Relaxed crystal structures

Cs5VP2Br2 (P42/mmc), relaxed in r2SCAN:
{"group": "P4_2/mmc", "cell": {"a": 11.382, "c": 6.022}, "sites": [["V", "2e", 0, 0, 0.25], ["P", "4j", 0.1599, 0, 0], ["Cs", "8q", 0.1783, 0.3122, 0], ["Cs", "2d", 0, 0.5, 0.5], ["Br", "4k", 0.2902, 0.5, 0.5]]}

Cs4VP2F2 (I4/mmm), relaxed in r2SCAN:
{"group": "I4/mmm", "cell": {"a": 14.634, "c": 6.091}, "sites": [["Cs", "8h", 0.3119, 0.3119, 0], ["Cs", "8i", 0.2633, 0, 0], ["V", "4d", 0, 0.5, 0.25], ["P", "8j", 0.1201, 0.5, 0], ["F", "8h", 0.1777, 0.1777, 0]]}

Cs2VP2 (Ibam), relaxed in HSE06:
{"group": "Ibam", "cell": {"a": 7.851, "b": 14.242, "c": 6.124}, "sites": [["V", "4a", 0, 0, 0.25], ["P", "8j", 0.1582, 0.0867, 0], ["Cs", "8j", 0.159, 0.3465, 0]]}

Rb4VP2H2 (I4/mmm), relaxed in r2SCAN:
{"group": "I4/mmm", "cell": {"a": 14.156, "c": 6.06}, "sites": [["Rb", "8h", 0.3114, 0.3114, 0], ["Rb", "8i", 0.2702, 0, 0], ["V", "4d", 0, 0.5, 0.25], ["P", "8j", 0.1247, 0.5, 0], ["H", "8h", 0.1724, 0.1724, 0]]}

Rb9V2P4F5 (Cmme), relaxed in r2SCAN:
{"group": "Cmme", "cell": {"a": 5.956, "b": 19.493, "c": 19.538}, "sites": [["Rb", "4g", 0, 0.25, 0.068], ["Rb", "4g", 0, 0.25, 0.3806], ["Rb", "4g", 0, 0.25, 0.7664], ["Rb", "8m", 0, 0.0639, 0.2473], ["Rb", "8m", 0, 0.1148, 0.6176], ["Rb", "8m", 0, 0.1153, 0.8857], ["V", "4a", 0.25, 0, 0], ["V", "4b", 0.25, 0, 0.5], ["P", "8m", 0, 0.0641, 0.0639], ["P", "8m", 0, 0.0645, 0.4361], ["F", "4g", 0, 0.25, 0.2396], ["F", "4g", 0, 0.25, 0.632], ["F", "4g", 0, 0.25, 0.9173], ["F", "8m", 0, 0.0816, 0.7522]]}

NaVP2S6 (P2/c), relaxed in r2SCAN:
{"group": "P2/c", "cell": {"a": 7.891, "b": 10.975, "c": 5.999, "beta": 111.94}, "sites": [["V", "2e", 0, 0.9183, 0.25], ["Na", "2f", 0.5, 0.3929, 0.25], ["P", "4g", 0.1513, 0.2417, 0.3167], ["S", "4g", 0.2111, 0.2222, 0.0143], ["S", "4g", 0.1994, 0.0783, 0.5122], ["S", "4g", 0.2612, 0.3856, 0.5073]]}

K9V2P4F5 (I4mm), relaxed in r2SCAN:
{"group": "I4mm", "cell": {"a": 13.17, "c": 5.907}, "sites": [["K", "8c", 0.348, 0.348, 0.012], ["K", "8d", 0.2694, 0, -0.0047], ["K", "2a", 0, 0, -0.0054], ["V", "4b", 0, 0.5, 0.2444], ["P", "8d", 0.365, 0, 0.4939], ["F", "8c", 0.1392, 0.1392, -0.0429], ["F", "2a", 0, 0, 0.4764]]}

K9V2P4F5 (Fmm2), relaxed in r2SCAN:
{"group": "Fmm2", "cell": {"a": 18.832, "b": 18.348, "c": 5.907}, "sites": [["V", "8b", 0.25, 0.25, 0.251], ["P", "16e", 0.1829, 0.1819, 0.5003], ["K", "16e", 0.1333, 0.1356, 0.0016], ["K", "4a", 0, 0, 0.0186], ["K", "8d", 0.1407, 0, 0.5156], ["K", "8c", 0, 0.1867, 0.5195], ["F", "4a", 0, 0, 0.4712], ["F", "8d", 0.131, 0, -0.0393], ["F", "8c", 0, 0.167, -0.0163]]}

K9V2P4F5 (Cm), relaxed in r2SCAN:
{"group": "Cm", "cell": {"a": 5.902, "b": 18.713, "c": 9.758, "beta": 107.57}, "sites": [["V", "4b", 0.501, 0.25, 0.5], ["P", "4b", 0.6824, 0.1837, 0.363], ["P", "4b", 0.3176, 0.1824, 0.6345], ["K", "4b", 0.1336, 0.138, 0.2631], ["K", "4b", 0.8621, 0.1284, 0.7214], ["K", "2a", 0.041, 0, 0.0284], ["K", "4b", 0.5181, 0.1404, -0.0024], ["K", "2a", 0.6861, 0, 0.3413], ["K", "2a", 0.3202, 0, 0.5858], ["F", "2a", 0.5022, 0, 0.0499], ["F", "4b", 0.9626, 0.1306, -0.007], ["F", "2a", 0.1473, 0, 0.3099], ["F", "2a", 0.7903, 0, 0.6296]]}

NaVP2S6 (Fdd2), relaxed in r2SCAN:
{"group": "Fdd2", "cell": {"a": 8.347, "b": 10.813, "c": 21.132}, "sites": [["V", "8a", 0, 0, 0], ["Na", "8a", 0, 0, 0.498], ["P", "16b", 0.1097, 0.0594, 0.1599], ["S", "16b", 0.2127, 0.0067, 0.077], ["S", "16b", 0.245, 0.0234, 0.2371], ["S", "16b", 0.0372, 0.2374, 0.1662]]}

NaVP2S6 (Fdd2), relaxed in r2SCAN:
{"group": "Fdd2", "cell": {"a": 8.089, "b": 11.139, "c": 21.196}, "sites": [["V", "8a", 0, 0, 0], ["Na", "8a", 0, 0, 0.3365], ["P", "16b", 0.112, 0.058, 0.1637], ["S", "16b", 0.222, 0.0152, 0.0807], ["S", "16b", 0.2572, 0.0277, 0.2395], ["S", "16b", 0.0276, 0.2291, 0.1734]]}
